Relaxed surfaces of Ba5Ga5Pb (P-6m2)

Miller indices refer to the conventional cell with roughly a = 6.0 Å, c = 11.1 Å. A slab's termination, or an adsorbate's site, needn't be the most stable one. Unless it was free, the lattice is the bulk crystal's, which may come from another functional.

A (0001) slab (10 Ba, 10 Ga and 2 Pb atoms), relaxed in RPBE with the first 12 atoms held:
22
Lattice="6.1623 0 0 0 10.6734 0 0 0 27.0053" pbc="T T F"
Ga 1.663 0.96 11.198
Ga 4.499 0.96 11.198
Ga 3.081 3.416 11.198
Ga 1.418 6.297 11.198
Ga 4.744 6.297 11.198
Ga 0 8.753 11.198
Ba 0 3.558 13.065
Ba 3.081 8.895 13.065
Ga 0 0 13.162
Ga 3.081 5.337 13.162
Ba 3.081 1.779 14.496
Ba 0 7.116 14.496
Ba 0 7.085 8.232
Ba 0 3.261 9.149
Ga 3.081 5.429 9.183
Ba 3.081 9.249 9.203
Ga 0 10.584 9.259
Pb 3.081 9.062 16.599
Ba 0 10.465 16.795
Pb 0 3.376 16.983
Ba 3.081 5.561 16.982
Ba 3.081 1.673 18.666

A (0001) slab (10 Ba, 10 Ga and 2 Pb atoms), relaxed in RPBE with the first 11 atoms held:
22
Lattice="6.1623 0 0 0 10.6734 0 0 0 27.0053" pbc="T T F"
Ba 3.081 1.673 7.089
Pb 0 3.376 8.773
Ba 3.081 5.561 8.773
Ba 0 10.465 8.961
Pb 3.081 9.062 9.156
Ba 3.081 1.779 11.26
Ba 0 7.116 11.26
Ga 0 0 12.593
Ga 3.081 5.337 12.593
Ba 0 3.558 12.691
Ba 3.081 8.895 12.691
Ga 0 8.677 14.443
Ga 1.678 1.01 14.526
Ga 4.484 1.01 14.526
Ga 3.081 3.473 14.648
Ga 1.455 6.26 14.552
Ga 4.707 6.26 14.552
Ga 0 10.553 16.362
Ba 3.081 9.251 16.513
Ba 0 3.25 16.614
Ga 3.081 5.461 16.635
Ba 0 7.098 17.485

A (0001) slab with CO added as an adsorbate (10 Ba, 1 C, 10 Ga, 1 O and 2 Pb atoms), relaxed in RPBE with the first 17 atoms held:
24
Lattice="6.1623 0 0 0 10.6734 0 0 0 27.0053" pbc="T T F"
Ba 0 7.085 6.982
Ba 0 3.261 7.899
Ga 3.081 5.429 7.933
Ba 3.081 9.249 7.953
Ga 0 10.584 8.009
Ga 1.663 0.96 9.948
Ga 4.499 0.96 9.948
Ga 3.081 3.416 9.948
Ga 1.418 6.297 9.948
Ga 4.744 6.297 9.948
Ga 0 8.753 9.948
Ba 0 3.558 11.815
Ba 3.081 8.895 11.815
Ga 0 0 11.912
Ga 3.081 5.337 11.912
Ba 3.081 1.779 13.246
Ba 0 7.116 13.246
Pb 3.111 9.038 15.283
Pb 6.125 3.416 15.675
Ba 3.062 5.549 15.658
Ba 0.042 10.44 15.685
Ba 3.156 1.755 17.571
C 5.836 1.535 18.157
O 0.71 1.138 18.651
